Relaxed structures from a DFT study of Ni(PF3)2 adsorbed on Ni/Si-terminated NiSi(111)

They can include metastable forms and reference structures, such as a clean host or a free molecule. Learned potentials proposed many of the starting structures, and made any amorphous part.

A slab (F6Ni43P2Si48), relaxed in rev-vdW-DF2 with the first 51 atoms held:
99
Lattice="12.2077 0 0 -3.6401 9.4845 0 0 0 25" pbc="T T F"
Si 10.925 0.632 6
Si 5.643 3.794 6
Si 0.36 6.955 6
Ni 10.224 2.833 6.214
Ni 4.942 5.995 6.214
Ni -0.341 9.156 6.214
Si 5.426 0.475 6.349
Si 0.144 3.637 6.349
Si 7.069 6.798 6.349
Si 1.746 1.488 6.425
Si 8.671 4.65 6.425
Si 3.389 7.811 6.425
Ni 3.874 2.291 6.56
Ni -1.409 5.453 6.56
Ni 5.516 8.614 6.56
Si 8.455 1.331 6.774
Si 3.172 4.492 6.774
Si -2.11 7.654 6.774
Ni 6.365 2.25 7.511
Ni 1.083 5.412 7.511
Ni 8.008 8.573 7.511
Ni -0.119 1.743 7.78
Ni 6.806 4.905 7.78
Ni 1.523 8.066 7.78
Si 9.998 2.662 8.517
Si 4.716 5.824 8.517
Si -0.567 8.985 8.517
Ni 2.372 1.702 8.731
Ni 9.297 4.863 8.731
Ni 4.015 8.025 8.731
Si 6.102 0.357 8.942
Si 4.499 2.505 8.866
Si 0.82 3.518 8.942
Si -0.783 5.667 8.866
Si 7.745 6.68 8.942
Si 6.142 8.828 8.866
Ni 8.229 1.16 9.077
Ni 2.947 4.321 9.077
Ni -2.336 7.483 9.077
Si 0.603 0.2 9.291
Si 7.528 3.361 9.291
Si 2.246 6.522 9.291
Ni 10.721 1.119 10.028
Ni 5.438 4.28 10.028
Ni 0.156 7.441 10.028
Ni 4.236 0.612 10.296
Ni -1.046 3.773 10.296
Ni 5.879 6.934 10.296
Si 2.147 1.531 11.033
Si 9.072 4.692 11.033
Si 3.789 7.854 11.033
Ni 6.721 0.561 11.225
Ni 1.443 3.723 11.224
Ni 8.364 6.886 11.235
Si 8.863 1.345 11.409
Si 5.166 2.372 11.447
Si 3.566 4.54 11.399
Si -1.704 7.669 11.41
Si -0.105 5.528 11.492
Si 6.821 8.702 11.47
Ni 0.381 0.012 11.588
Ni 7.315 3.165 11.564
Ni 2.029 6.347 11.606
Si -0.311 2.235 11.796
Si 6.603 5.391 11.797
Si 1.304 8.557 11.788
Ni 9.776 3.141 12.535
Ni 4.433 6.305 12.646
Ni -0.817 9.464 12.553
Ni 4.936 8.925 12.819
Ni 3.281 2.595 12.854
Ni -1.99 5.771 12.851
Si 6.544 0.215 13.601
Ni 5.779 2.47 13.648
Si 1.28 3.474 13.638
Si 8.212 6.626 13.642
Ni 0.43 5.698 13.735
Ni 7.364 8.857 13.717
Si 7.892 3.18 13.943
Si 4.334 4.284 13.855
Si 0.926 0.061 13.958
Si 9.506 1.228 14.006
Ni -0.498 1.871 13.985
Ni 6.479 5.02 13.998
Si 2.509 6.506 14.046
Si -1.116 7.564 14.035
Ni 1.057 8.226 13.974
Si 4.202 0.931 14.237
Si -1.082 4.067 14.246
Si 5.88 7.256 14.25
Ni 4.315 5.978 15.445
F 3.99 9.115 16.381
F 3.143 3.328 16.814
P 4.021 7.584 16.757
P 4.273 4.431 16.892
F 5.501 3.467 17.11
F 2.703 7.554 17.622
F 5.057 7.684 17.941
F 4.054 4.843 18.403

A slab (F6Ni43P2Si48), relaxed in rev-vdW-DF2 with the first 51 atoms held:
99
Lattice="12.2077 0 0 -3.6401 9.4845 0 0 0 25" pbc="T T F"
Si 10.925 0.632 6
Si 5.643 3.794 6
Si 0.36 6.955 6
Ni 10.224 2.833 6.214
Ni 4.942 5.995 6.214
Ni -0.341 9.156 6.214
Si 5.426 0.475 6.349
Si 0.144 3.637 6.349
Si 7.069 6.798 6.349
Si 1.746 1.488 6.425
Si 8.671 4.65 6.425
Si 3.389 7.811 6.425
Ni 3.874 2.291 6.56
Ni -1.409 5.453 6.56
Ni 5.516 8.614 6.56
Si 8.455 1.331 6.774
Si 3.172 4.492 6.774
Si -2.11 7.654 6.774
Ni 6.365 2.25 7.511
Ni 1.083 5.412 7.511
Ni 8.008 8.573 7.511
Ni -0.119 1.743 7.78
Ni 6.806 4.905 7.78
Ni 1.523 8.066 7.78
Si 9.998 2.662 8.517
Si 4.716 5.824 8.517
Si -0.567 8.985 8.517
Ni 2.372 1.702 8.731
Ni 9.297 4.863 8.731
Ni 4.015 8.025 8.731
Si 6.102 0.357 8.942
Si 4.499 2.505 8.866
Si 0.82 3.518 8.942
Si -0.783 5.667 8.866
Si 7.745 6.68 8.942
Si 6.142 8.828 8.866
Ni 8.229 1.16 9.077
Ni 2.947 4.321 9.077
Ni -2.336 7.483 9.077
Si 0.603 0.2 9.291
Si 7.528 3.361 9.291
Si 2.246 6.522 9.291
Ni 10.721 1.119 10.028
Ni 5.438 4.28 10.028
Ni 0.156 7.441 10.028
Ni 4.236 0.612 10.296
Ni -1.046 3.773 10.296
Ni 5.879 6.934 10.296
Si 2.147 1.531 11.033
Si 9.072 4.692 11.033
Si 3.789 7.854 11.033
Ni 6.721 0.561 11.225
Ni 1.443 3.723 11.225
Ni 8.365 6.886 11.236
Si 8.863 1.345 11.409
Si 5.166 2.373 11.446
Si 3.566 4.54 11.398
Si -1.704 7.669 11.41
Si -0.105 5.528 11.492
Si 6.821 8.702 11.47
Ni 0.382 0.011 11.588
Ni 7.315 3.165 11.564
Ni 2.029 6.347 11.606
Si -0.31 2.234 11.796
Si 6.604 5.391 11.796
Si 1.304 8.557 11.788
Ni 9.776 3.141 12.535
Ni 4.434 6.304 12.645
Ni -0.816 9.463 12.553
Ni 4.937 8.924 12.818
Ni 3.281 2.593 12.853
Ni -1.99 5.771 12.851
Si 6.545 0.214 13.601
Ni 5.779 2.469 13.647
Si 1.281 3.473 13.638
Si 8.212 6.625 13.642
Ni 0.431 5.697 13.736
Ni 7.364 8.856 13.717
Si 7.892 3.18 13.942
Si 4.334 4.282 13.855
Si 0.926 0.06 13.957
Si 9.507 1.228 14.006
Ni -0.498 1.87 13.985
Ni 6.479 5.019 13.998
Si 2.51 6.503 14.046
Si -1.116 7.564 14.034
Ni 1.059 8.223 13.973
Si 4.204 0.929 14.235
Si -1.081 4.066 14.245
Si 5.88 7.256 14.249
Ni 4.318 5.976 15.444
F 3.999 9.113 16.381
F 3.226 3.277 16.799
P 4.021 7.58 16.755
P 4.303 4.431 16.894
F 5.569 3.527 17.142
F 2.7 7.556 17.614
F 5.052 7.673 17.944
F 4.033 4.84 18.398

A slab (F6Ni43P2Si48), relaxed in rev-vdW-DF2 with the first 51 atoms held:
99
Lattice="12.2077 0 0 -3.6401 9.4845 0 0 0 25" pbc="T T F"
Si 10.925 0.632 6
Si 5.643 3.794 6
Si 0.36 6.955 6
Ni 10.224 2.833 6.214
Ni 4.942 5.995 6.214
Ni -0.341 9.156 6.214
Si 5.426 0.475 6.349
Si 0.144 3.637 6.349
Si 7.069 6.798 6.349
Si 1.746 1.488 6.425
Si 8.671 4.65 6.425
Si 3.389 7.811 6.425
Ni 3.874 2.291 6.56
Ni -1.409 5.453 6.56
Ni 5.516 8.614 6.56
Si 8.455 1.331 6.774
Si 3.172 4.492 6.774
Si -2.11 7.654 6.774
Ni 6.365 2.25 7.511
Ni 1.083 5.412 7.511
Ni 8.008 8.573 7.511
Ni -0.119 1.743 7.78
Ni 6.806 4.905 7.78
Ni 1.523 8.066 7.78
Si 9.998 2.662 8.517
Si 4.716 5.824 8.517
Si -0.567 8.985 8.517
Ni 2.372 1.702 8.731
Ni 9.297 4.863 8.731
Ni 4.015 8.025 8.731
Si 6.102 0.357 8.942
Si 4.499 2.505 8.866
Si 0.82 3.518 8.942
Si -0.783 5.667 8.866
Si 7.745 6.68 8.942
Si 6.142 8.828 8.866
Ni 8.229 1.16 9.077
Ni 2.947 4.321 9.077
Ni -2.336 7.483 9.077
Si 0.603 0.2 9.291
Si 7.528 3.361 9.291
Si 2.246 6.522 9.291
Ni 10.721 1.119 10.028
Ni 5.438 4.28 10.028
Ni 0.156 7.441 10.028
Ni 4.236 0.612 10.296
Ni -1.046 3.773 10.296
Ni 5.879 6.934 10.296
Si 2.147 1.531 11.033
Si 9.072 4.692 11.033
Si 3.789 7.854 11.033
Ni 1.442 3.717 11.22
Ni 8.367 6.872 11.23
Ni 6.719 0.564 11.273
Si 8.867 1.338 11.444
Si 3.578 4.493 11.413
Si -1.701 7.664 11.414
Si 5.17 2.359 11.514
Si -0.112 5.524 11.494
Si 6.826 8.695 11.459
Ni 0.387 0.003 11.57
Ni 7.306 3.152 11.553
Ni 2.023 6.327 11.574
Si -0.318 2.227 11.796
Si 6.603 5.381 11.774
Si 1.32 8.543 11.788
Ni 4.466 6.291 12.537
Ni -0.797 9.464 12.539
Ni 9.754 3.136 12.58
Ni 4.931 8.921 12.796
Ni 3.287 2.616 12.877
Ni -1.998 5.785 12.861
Si 1.264 3.457 13.626
Si 8.195 6.614 13.637
Si 6.586 0.316 13.73
Ni 0.422 5.701 13.728
Ni 7.369 8.868 13.695
Ni 5.71 2.546 13.773
Si 7.843 3.371 13.844
Si 0.936 0.063 13.932
Si 2.554 6.377 13.934
Ni -0.508 1.87 13.988
Si 4.182 4.42 14.037
Ni 6.369 5.09 13.967
Si -1.072 7.581 14.036
Ni 1.145 8.206 13.984
Si 9.502 1.198 14.129
Si 4.182 0.909 14.243
Si -1.081 4.071 14.242
Si 5.845 7.28 14.159
Ni 7.613 1.688 15.446
F 3.996 8.036 16.421
P 7.403 0.076 16.787
F 8.902 4.353 16.759
P 7.764 3.255 16.883
F 6.547 4.231 17.134
F 2.4 9.386 17.565
F 8.368 0.106 18.035
F 8.028 2.87 18.392

A slab (F6Ni43P2Si48), relaxed in rev-vdW-DF2 with the first 51 atoms held:
99
Lattice="12.2077 0 0 -3.6401 9.4845 0 0 0 25" pbc="T T F"
Si 10.925 0.632 6
Si 5.643 3.794 6
Si 0.36 6.955 6
Ni 10.224 2.833 6.214
Ni 4.942 5.995 6.214
Ni -0.341 9.156 6.214
Si 5.426 0.475 6.349
Si 0.144 3.637 6.349
Si 7.069 6.798 6.349
Si 1.746 1.488 6.425
Si 8.671 4.65 6.425
Si 3.389 7.811 6.425
Ni 3.874 2.291 6.56
Ni -1.409 5.453 6.56
Ni 5.516 8.614 6.56
Si 8.455 1.331 6.774
Si 3.172 4.492 6.774
Si -2.11 7.654 6.774
Ni 6.365 2.25 7.511
Ni 1.083 5.412 7.511
Ni 8.008 8.573 7.511
Ni -0.119 1.743 7.78
Ni 6.806 4.905 7.78
Ni 1.523 8.066 7.78
Si 9.998 2.662 8.517
Si 4.716 5.824 8.517
Si -0.567 8.985 8.517
Ni 2.372 1.702 8.731
Ni 9.297 4.863 8.731
Ni 4.015 8.025 8.731
Si 6.102 0.357 8.942
Si 4.499 2.505 8.866
Si 0.82 3.518 8.942
Si -0.783 5.667 8.866
Si 7.745 6.68 8.942
Si 6.142 8.828 8.866
Ni 8.229 1.16 9.077
Ni 2.947 4.321 9.077
Ni -2.336 7.483 9.077
Si 0.603 0.2 9.291
Si 7.528 3.361 9.291
Si 2.246 6.522 9.291
Ni 10.721 1.119 10.028
Ni 5.438 4.28 10.028
Ni 0.156 7.441 10.028
Ni 4.236 0.612 10.296
Ni -1.046 3.773 10.296
Ni 5.879 6.934 10.296
Si 2.147 1.531 11.033
Si 9.072 4.692 11.033
Si 3.789 7.854 11.033
Ni 6.721 0.565 11.229
Ni 1.437 3.725 11.243
Ni 8.37 6.869 11.232
Si 8.851 1.346 11.384
Si 3.576 4.509 11.42
Si -1.706 7.67 11.426
Si 5.172 2.367 11.495
Si -0.125 5.526 11.5
Si 6.815 8.691 11.469
Ni 0.381 0.006 11.564
Ni 7.312 3.185 11.592
Ni 2.018 6.33 11.577
Si -0.3 2.225 11.783
Si 6.591 5.388 11.813
Si 1.328 8.55 11.791
Ni 9.784 3.126 12.516
Ni 4.484 6.305 12.549
Ni -0.788 9.477 12.54
Ni 4.921 8.929 12.83
Ni 3.289 2.625 12.868
Ni -2.02 5.771 12.895
Si 6.56 0.294 13.629
Si 1.238 3.452 13.649
Si 8.155 6.654 13.614
Ni 5.734 2.535 13.725
Ni 0.435 5.681 13.712
Ni 7.359 8.861 13.695
Si 0.93 0.074 13.913
Si 9.486 1.232 13.932
Si 2.571 6.355 13.939
Ni -0.524 1.892 13.97
Si 7.879 3.202 13.965
Si 4.22 4.406 14.046
Ni 6.415 5.056 14.026
Si -1.046 7.595 14.017
Ni 1.158 8.194 13.984
Si 4.206 0.917 14.242
Si -1.152 4.116 14.306
Si 5.795 7.271 14.259
Ni 8.914 4.995 15.199
F 8.394 8.056 16.592
F 9.54 2.044 16.702
P 9.05 3.546 16.733
P 8.933 6.576 16.693
F -1.88 6.903 17.358
F 7.706 3.295 17.517
F 9.951 3.983 17.957
F 8.136 6.198 18.008

A slab (F6Ni43P2Si48), relaxed in rev-vdW-DF2 with the first 51 atoms held:
99
Lattice="12.2077 0 0 -3.6401 9.4845 0 0 0 25" pbc="T T F"
Si 10.925 0.632 6
Si 5.643 3.794 6
Si 0.36 6.955 6
Ni 10.224 2.833 6.214
Ni 4.942 5.995 6.214
Ni -0.341 9.156 6.214
Si 5.426 0.475 6.349
Si 0.144 3.637 6.349
Si 7.069 6.798 6.349
Si 1.746 1.488 6.425
Si 8.671 4.65 6.425
Si 3.389 7.811 6.425
Ni 3.874 2.291 6.56
Ni -1.409 5.453 6.56
Ni 5.516 8.614 6.56
Si 8.455 1.331 6.774
Si 3.172 4.492 6.774
Si -2.11 7.654 6.774
Ni 6.365 2.25 7.511
Ni 1.083 5.412 7.511
Ni 8.008 8.573 7.511
Ni -0.119 1.743 7.78
Ni 6.806 4.905 7.78
Ni 1.523 8.066 7.78
Si 9.998 2.662 8.517
Si 4.716 5.824 8.517
Si -0.567 8.985 8.517
Ni 2.372 1.702 8.731
Ni 9.297 4.863 8.731
Ni 4.015 8.025 8.731
Si 6.102 0.357 8.942
Si 4.499 2.505 8.866
Si 0.82 3.518 8.942
Si -0.783 5.667 8.866
Si 7.745 6.68 8.942
Si 6.142 8.828 8.866
Ni 8.229 1.16 9.077
Ni 2.947 4.321 9.077
Ni -2.336 7.483 9.077
Si 0.603 0.2 9.291
Si 7.528 3.361 9.291
Si 2.246 6.522 9.291
Ni 10.721 1.119 10.028
Ni 5.438 4.28 10.028
Ni 0.156 7.441 10.028
Ni 4.236 0.612 10.296
Ni -1.046 3.773 10.296
Ni 5.879 6.934 10.296
Si 2.147 1.531 11.033
Si 9.072 4.692 11.033
Si 3.789 7.854 11.033
Ni 6.721 0.561 11.225
Ni 1.443 3.723 11.224
Ni 8.364 6.886 11.235
Si 8.863 1.345 11.409
Si 5.166 2.372 11.447
Si 3.566 4.54 11.399
Si -1.704 7.669 11.41
Si -0.105 5.528 11.492
Si 6.821 8.702 11.47
Ni 0.381 0.011 11.588
Ni 7.315 3.165 11.564
Ni 2.029 6.347 11.606
Si -0.311 2.235 11.796
Si 6.603 5.391 11.797
Si 1.304 8.557 11.788
Ni 9.776 3.141 12.535
Ni 4.432 6.305 12.646
Ni -0.817 9.464 12.553
Ni 4.936 8.925 12.819
Ni 3.281 2.595 12.854
Ni -1.99 5.771 12.851
Si 6.544 0.215 13.601
Ni 5.779 2.47 13.648
Si 1.28 3.474 13.638
Si 8.212 6.627 13.642
Ni 0.431 5.698 13.735
Ni 7.364 8.857 13.717
Si 7.892 3.18 13.943
Si 4.335 4.284 13.855
Si 0.926 0.061 13.958
Si 9.507 1.228 14.006
Ni -0.498 1.871 13.984
Ni 6.48 5.02 13.999
Si 2.509 6.507 14.046
Si -1.117 7.564 14.035
Ni 1.057 8.226 13.974
Si 4.202 0.931 14.237
Si -1.082 4.067 14.246
Si 5.88 7.256 14.25
Ni 4.315 5.978 15.445
F 3.995 9.115 16.381
F 3.102 3.351 16.817
P 4.026 7.583 16.757
P 4.257 4.429 16.889
F 5.465 3.438 17.095
F 2.711 7.554 17.626
F 5.065 7.683 17.939
F 4.059 4.842 18.403
